Relaxed surfaces of Y7ZrW4N16 (Pm)

Miller indices refer to the conventional cell with roughly a = 11.4 Å, b = 6.8 Å, c = 5.5 Å, beta = 90.2°. A slab's termination, or an adsorbate's site, needn't be the most stable one. Unless it was free, the lattice is the bulk crystal's, which may come from another functional.

A (100) slab (16 N, 4 W, 7 Y and 1 Zr atoms), relaxed in r2SCAN with the first 11 atoms held:
28
Lattice="5.4299 0 0 0 6.8539 0 0 0 25.9793" pbc="T T F"
N 4.284 0 10.802
N 3.865 3.427 11.219
W 0.3 3.427 11.293
N 1.105 1.928 12.082
N 1.105 4.925 12.082
Zr 0.055 0 12.638
Y 2.766 3.427 13.314
N 4.014 1.43 13.818
N 4.014 5.424 13.818
N 1.212 0 14.582
W 3.11 0 14.594
Y 5.284 3.427 7.93
N 4.3 1.556 8.373
N 4.3 5.298 8.373
W 5.064 0 9.072
N 1.459 0 9.225
N 1.198 3.427 9.63
Y 2.697 1.688 10.107
Y 2.697 5.166 10.107
N 1.495 3.427 15.242
Y 0.031 1.73 15.829
Y 0.031 5.124 15.829
N 3.931 0 16.284
N 4.159 3.427 16.602
W 2.348 3.427 16.908
N 1.606 1.848 17.599
N 1.606 5.006 17.599
Y 2.629 0 18.032

A (010) slab (32 N, 8 W, 14 Y and 2 Zr atoms), relaxed in r2SCAN with the first 22 atoms held:
56
Lattice="5.4299 0 0 -0.0247 11.3614 0 0 0 28.9842" pbc="T T F"
N 1.555 0.561 12.773
Y 2.766 2.5 12.773
W 0.3 4.521 12.773
N 3.865 4.594 12.773
N 1.165 6.184 12.773
Y 5.362 8.164 12.773
W 2.346 10.246 12.773
N 4.229 10.32 12.773
N 1.489 9.488 14.234
N 1.105 3.732 14.271
Y 0.025 0.039 14.48
Y 2.664 5.629 14.504
N 4.014 1.996 14.769
N 4.209 7.521 14.755
N 1.212 1.232 16.2
W 3.11 1.219 16.2
Zr 0.055 3.175 16.2
N 4.284 5.012 16.2
W 5.064 6.734 16.2
N 1.509 6.774 16.2
Y 2.674 8.846 16.2
N 3.871 10.897 16.2
Y 3.038 5.058 7.911
N 4.309 7.088 7.874
N 3.729 2.636 8.236
N 1.715 6.645 9.173
N 3.677 10.89 9.176
W 3.011 1.255 9.284
W 5.241 6.618 9.328
Y 2.901 8.722 9.398
N 1.175 1.332 9.506
N 4.37 4.959 9.629
Zr 5.304 3.02 9.7
N 4.344 7.584 10.717
N 4.002 1.792 10.846
Y 5.38 11.194 10.819
Y 2.716 5.732 11.104
N 1.557 9.402 11.301
N 1.183 3.735 11.357
N 4.082 1.985 17.575
N 4.27 7.599 17.656
Y 0.05 11.32 17.837
N 1.123 3.912 17.993
Y 2.582 5.883 18.157
N 1.617 9.35 18.252
Y 2.609 2.662 19.283
N 1.708 0.587 19.382
N 3.816 4.534 19.457
W 0.19 4.413 19.629
Y 0.139 8.234 19.573
W 2.501 10.299 19.644
N 0.961 6.123 19.803
N 4.409 10.447 19.784
N 0.68 2.924 20.673
Y 0.334 0.49 21.057
N 1.56 9.841 21.109

A (12-1) slab (64 N, 16 W, 28 Y and 4 Zr atoms), relaxed in r2SCAN with the first 48 atoms held:
112
Lattice="12.6029 0 0 4.7002 11.9507 0 0 0 26.3955" pbc="T T F"
Y 5.786 5.111 11.176
Zr 12.114 5.177 11.222
N 12.54 2.852 11.34
N 14.367 5.341 11.338
N 4.867 11.333 11.349
W 6.731 11.341 11.355
W 13.357 11.81 11.683
Y 8.682 2.991 11.762
Y 2.326 3.056 11.837
N 14.89 8.502 11.804
Y 11.032 8.946 11.791
Y 4.676 9.038 11.827
W 8.724 6.127 11.888
N 7.044 9.601 11.921
N 2.78 0.806 12.346
N 4.694 3.337 12.333
N 4.455 6.723 12.304
W 15.2 6.739 12.316
Y 5.214 0.879 12.397
Y 11.547 0.963 12.456
N 7.533 1.088 12.543
N 7.645 4.946 12.825
N 9.499 7.526 12.867
N 14.417 11.265 13.131
N 9.995 10.613 13.265
N 10.134 2.518 13.544
N 12.067 5.044 13.483
N 12.289 8.951 13.865
Y 8.136 9.121 13.983
Zr 14.464 9.187 14.029
N 14.89 6.861 14.148
N 4.114 9.351 14.145
N 2.517 3.392 14.156
W 4.381 3.4 14.162
W 11.007 3.869 14.49
N 12.54 0.561 14.612
Y 8.682 1.005 14.598
Y 2.326 1.098 14.634
Y 11.032 7.001 14.569
Y 4.676 7.066 14.644
N 4.694 1.66 14.728
W 11.074 10.137 14.695
N 7.044 7.347 15.141
W 4.947 10.749 15.123
N 6.805 10.733 15.112
N 5.13 4.816 15.153
Y 7.564 4.889 15.204
Y 13.897 4.973 15.263
N 5.205 2.398 7.79
N 9.633 6.885 8.042
N 12.096 8.966 8.07
N 7.825 0.908 8.282
N 15.18 7.318 8.35
N 11.927 1.345 8.574
Zr 9.902 0.681 8.776
Y 3.595 1.269 8.775
W 4.34 7.316 8.789
W 10.889 7.882 8.938
N 15.107 10.769 8.874
Y 11.357 10.921 8.889
W 6.507 2.067 8.977
Y 2.212 5.179 9.039
Y 8.685 5.201 8.972
Y 4.727 10.993 8.968
N 12.464 4.489 9.124
N 4.495 5.6 9.373
W 12.821 2.739 9.503
N 2.11 2.789 9.457
N 5.272 8.819 9.497
Y 14.001 8.892 9.479
N 7.131 11.279 9.539
Y 7.637 8.782 9.728
N 9.903 9.256 9.78
N 7.257 3.567 9.908
N 5.44 0.874 10.024
N 7.619 6.61 10.484
N 11.876 7.191 10.451
N 12.507 10.462 10.742
N 9.76 1.112 10.833
N 9.875 4.939 11.001
N 9.949 5.06 15.435
N 9.994 8.889 15.534
N 11.848 11.527 15.654
N 12.166 3.334 15.825
N 7.994 2.702 16.073
N 14.277 9.117 16.216
N 9.871 0.59 16.523
N 12.416 6.392 16.48
Zr 11.998 1.368 16.787
N 4.526 10.864 16.918
Y 5.684 1.145 16.97
N 4.84 7.303 16.963
W 6.745 7.39 16.982
N 1.506 1.322 17.117
N 2.462 4.488 17.135
W 13.235 7.912 17.342
Y 11.148 4.726 17.398
Y 4.789 4.943 17.44
N 7.11 5.658 17.432
Y 13.057 10.967 17.447
W 8.998 1.968 17.462
Y 7.034 11.072 17.502
N 9.179 11.354 17.53
Y 3.501 8.865 17.641
W 2.65 2.776 17.688
Y 9.748 9.331 17.756
N 7.514 8.813 17.926
N 4.441 2.757 18.009
N 10.701 2.658 18.071
N 12.011 9.061 18.095
N 7.795 0.952 18.388
N 14.536 7.635 18.538

A (121) slab (64 N, 16 W, 28 Y and 4 Zr atoms), relaxed in r2SCAN with the first 48 atoms held:
112
Lattice="12.5816 0 0 -4.6655 11.9643 0 0 0 26.4378" pbc="T T F"
Y 0.573 11.002 11.177
Y 6.803 11.075 11.228
N 6.404 8.554 11.294
N 4.439 11.152 11.282
W 4.325 5.303 11.375
N 6.215 5.333 11.396
N 8.737 2.326 11.647
W 10.144 5.799 11.721
Y -0.046 2.947 11.826
Y 6.354 2.945 11.796
Y -2.379 8.935 11.816
Y 4.021 8.907 11.825
W 2.321 0.092 11.914
N 3.982 3.566 11.923
N 6.497 0.648 12.303
W 8.37 0.593 12.264
N 3.484 6.677 12.335
Y 1.112 6.809 12.428
N 1.649 9.24 12.364
Zr 7.358 6.868 12.469
N -1.254 6.974 12.543
N 1.446 1.459 12.869
N -1.292 10.851 12.855
N 9.055 5.375 13.17
N 1.041 4.581 13.268
N 8.616 8.408 13.545
N 6.722 11.032 13.634
N 11.407 2.917 13.888
Y 2.906 3.057 13.986
Y 9.136 3.13 14.037
N 8.737 0.609 14.103
N 6.772 3.206 14.09
W 1.992 9.322 14.184
N 3.883 9.352 14.205
N 6.404 6.345 14.456
W 7.812 9.818 14.53
Y -0.046 0.99 14.625
Y 6.354 0.961 14.634
Y -2.379 6.966 14.634
Y 4.021 6.964 14.605
W -0.012 4.111 14.723
N 1.649 7.585 14.732
W 6.037 4.612 15.073
N 4.164 4.667 15.112
N 1.151 10.696 15.144
N 3.982 1.295 15.173
Y -1.221 10.828 15.237
Zr 5.025 10.887 15.278
N 1.196 8.384 7.849
N 1.413 0.942 8.134
N 11.35 3.014 8.163
N -1.382 6.875 8.27
N 6.783 7.139 8.44
N 8.537 1.317 8.56
Y 8.999 6.623 8.655
W 6.709 1.313 8.806
Y 2.744 7.127 8.758
N 8.497 4.53 8.947
W 0.085 1.93 8.96
Y 6.299 4.895 8.956
Y -0.382 4.959 8.984
W -0.123 8.029 9.014
N 6.382 10.263 9.002
Y 4.1 11.019 9.002
Y -2.311 11.17 9.005
N 1.792 11.559 9.308
W 6.033 8.535 9.443
N 5.675 2.739 9.492
Zr 9.597 2.92 9.465
N 4.139 8.655 9.502
N 3.911 5.21 9.576
Y 3.328 2.754 9.732
N 1.072 3.301 9.804
N -0.932 9.494 9.968
N 0.909 6.791 10.054
N 11.732 1.263 10.433
N 3.427 0.59 10.523
N -1.613 4.411 10.787
N 9.018 7.045 10.905
N -3.446 10.868 11.008
N -3.666 10.972 15.474
N 1.045 2.836 15.578
N -0.857 5.478 15.672
N 6.637 9.358 15.886
N -1.589 8.643 16.06
N 9.207 3.039 16.39
N 10.948 0.345 16.52
N 9.137 6.539 16.616
N 6.477 4.653 16.9
N 4.591 7.182 16.944
Y 6.947 7.239 16.862
N 6.249 1.291 16.972
W 4.305 1.368 16.999
Y 0.662 7.054 16.975
N 3.884 10.454 16.982
Y 1.547 10.854 17.43
W 10.238 1.852 17.487
Y 3.921 5.018 17.477
Y 10.587 4.971 17.517
W -2.56 7.945 17.501
Y 7.727 10.662 17.458
N -0.695 11.608 17.475
Zr 7.483 2.799 17.558
N 1.773 5.257 17.572
W 3.718 8.715 17.608
Y 1.248 3.234 17.791
N 3.482 2.743 17.942
N 1.961 8.687 18.027
N -1.048 2.939 18.162
N 8.434 8.753 18.157
N -1.35 6.899 18.41
N 8.828 1.745 18.66
